Relaxed structures: Pnma SrRuO3(010) on Fm-3m Pd(100)

1 cell of SrRuO3(010) on 4 of Pd(100), with [001] along [011]; the film is strained by −0.4% and −1.0% in the plane and +0.8% along its normal. The learned potential PET-MAD placed the film on the substrate, for up to three pairs of terminations. DFT then relaxed up to 6 Å on each side of the interface, with the rest of the substrate held and the rest of the film rigid, and the same atoms of each slab alone.

The interface (18 O, 24 Pd, 6 Ru and 6 Sr atoms), relaxed in r2SCAN+rVV10:
54
Lattice="5.5115 0 0 0 5.5115 0 0 0 35.84" pbc="T T F"
Pd 1.38 1.379 7.049
Pd 4.136 1.379 7.049
Pd 1.38 4.134 7.049
Pd 4.136 4.134 7.049
Pd 0.001 0 8.969
Pd 2.757 0 8.969
Pd 0.001 2.756 8.969
Pd 2.757 2.756 8.969
Pd 1.379 1.379 10.9
Pd 4.135 1.379 10.9
Pd 1.379 4.135 10.9
Pd 4.135 4.135 10.9
Pd 0.004 0.003 12.834
Pd 0 2.759 12.833
Pd 2.756 2.754 12.851
Pd 2.76 5.51 12.85
Pd 1.371 1.376 14.777
Pd 4.152 1.382 14.79
Pd 1.363 4.136 14.789
Pd 4.144 4.133 14.776
Pd 2.735 2.727 16.72
Pd 2.761 5.484 16.72
Pd 0.012 0.046 16.789
Pd 5.49 2.804 16.796
O 2.627 2.625 18.712
O 2.995 5.385 18.706
Ru 4.194 1.434 18.924
Ru 1.431 4.195 18.924
O 5.416 2.962 19.136
O 0.205 0.202 19.157
O 3.863 1.398 20.91
Sr 1.406 1.552 20.871
O 1.758 4.151 20.91
Sr 4.218 4.306 20.87
O 0.239 0.221 22.621
O 5.386 2.977 22.62
Ru 4.194 1.417 22.866
Ru 1.43 4.173 22.866
O 2.631 2.614 23.087
O 2.994 5.369 23.086
Sr 1.452 1.284 24.817
O 4.494 1.427 24.817
Sr 4.172 4.04 24.817
O 1.13 4.183 24.817
O 2.652 2.624 26.567
O 2.972 5.379 26.567
Ru 4.19 1.407 26.794
Ru 1.434 4.163 26.794
O 0.216 0.19 27.021
O 5.408 2.946 27.021
O 3.886 1.387 28.771
Sr 1.416 1.53 28.771
O 1.739 4.143 28.771
Sr 4.208 4.286 28.771

The strained slab of Pnma SrRuO3(010) alone (18 O, 6 Ru and 6 Sr atoms), relaxed in r2SCAN+rVV10:
30
Lattice="5.5115 0 0 0 5.5115 0 0 0 24" pbc="T T F"
O 2.7 2.707 7.01
O 2.923 5.462 7.01
Ru 4.139 1.449 7.293
Ru 1.484 4.205 7.293
O 0.151 0.16 7.446
O 5.472 2.916 7.446
Sr 1.393 1.539 9.105
Sr 4.23 4.295 9.105
O 3.844 1.402 9.205
O 1.779 4.158 9.205
O 0.239 0.231 10.909
O 5.383 2.986 10.909
Ru 4.2 1.426 11.164
Ru 1.422 4.182 11.164
O 2.628 2.622 11.38
O 2.994 5.378 11.38
Sr 1.451 1.298 13.102
O 4.493 1.441 13.102
Sr 4.171 4.053 13.102
O 1.129 4.197 13.102
O 2.651 2.637 14.852
O 2.971 5.393 14.852
Ru 4.189 1.421 15.079
Ru 1.433 4.176 15.079
O 0.215 0.204 15.306
O 5.407 2.96 15.306
O 3.885 1.401 17.056
Sr 1.415 1.544 17.056
O 1.738 4.156 17.056
Sr 4.207 4.3 17.056

The interface (18 O, 24 Pd, 6 Ru and 6 Sr atoms), relaxed in r2SCAN+rVV10:
54
Lattice="5.5115 0 0 0 5.5115 0 0 0 35.84" pbc="T T F"
Pd 1.38 1.379 6.721
Pd 4.136 1.379 6.721
Pd 1.38 4.134 6.721
Pd 4.136 4.134 6.721
Pd 0.001 0 8.64
Pd 2.757 0 8.64
Pd 0.001 2.756 8.64
Pd 2.757 2.756 8.64
Pd 1.379 1.379 10.572
Pd 4.135 1.379 10.572
Pd 1.379 4.135 10.572
Pd 4.135 4.135 10.572
Pd 0.001 0.002 12.518
Pd 2.756 0.002 12.516
Pd 0.001 2.758 12.518
Pd 2.757 2.758 12.516
Pd 4.134 1.38 14.441
Pd 1.378 4.136 14.441
Pd 1.379 1.382 14.454
Pd 4.134 4.137 14.454
Pd 0 0.003 16.374
Pd 2.756 0.003 16.369
Pd 0 2.758 16.374
Pd 2.755 2.76 16.369
Sr 4.118 1.343 19.048
Sr 1.368 4.098 19.048
O 1.547 1.223 19.087
O 3.938 3.979 19.087
O 5.275 0.079 20.839
O 0.21 2.835 20.839
Ru 1.368 1.232 20.976
Ru 4.117 3.988 20.976
O 2.961 2.392 21.181
O 2.523 5.147 21.181
Sr 4.105 1.109 22.983
O 1.125 1.244 22.996
Sr 1.38 3.865 22.983
O 4.36 4 22.996
O 2.902 2.452 24.714
O 2.582 5.208 24.714
Ru 1.365 1.235 24.941
Ru 4.12 3.991 24.941
O 5.338 0.019 25.168
O 0.147 2.775 25.168
O 1.669 1.215 26.918
Sr 4.138 1.359 26.918
O 3.816 3.971 26.918
Sr 1.346 4.114 26.918
O 5.338 0.019 28.668
O 0.147 2.775 28.668
Ru 1.365 1.235 28.895
Ru 4.12 3.991 28.895
O 2.902 2.452 29.122
O 2.582 5.208 29.122

The strained slab of Pnma SrRuO3(010) alone (18 O, 6 Ru and 6 Sr atoms), relaxed in r2SCAN+rVV10:
30
Lattice="5.5115 0 0 0 5.5115 0 0 0 24" pbc="T T F"
O 1.518 1.222 6.935
O 3.965 3.977 6.935
Sr 4.08 1.344 7.123
Sr 1.402 4.1 7.123
O 5.294 0.057 8.771
O 0.189 2.813 8.772
Ru 1.36 1.234 8.918
Ru 4.123 3.99 8.918
O 2.953 2.398 9.082
O 2.53 5.154 9.082
Sr 4.103 1.113 10.938
O 1.126 1.242 10.926
Sr 1.38 3.869 10.938
O 4.357 3.998 10.926
O 2.902 2.451 12.648
O 2.581 5.207 12.648
Ru 1.364 1.234 12.875
Ru 4.119 3.99 12.875
O 5.337 0.018 13.102
O 0.146 2.774 13.102
O 1.668 1.214 14.852
Sr 4.138 1.358 14.852
O 3.815 3.97 14.852
Sr 1.345 4.113 14.852
O 5.337 0.018 16.602
O 0.146 2.774 16.602
Ru 1.364 1.234 16.829
Ru 4.119 3.99 16.829
O 2.902 2.451 17.056
O 2.581 5.207 17.056
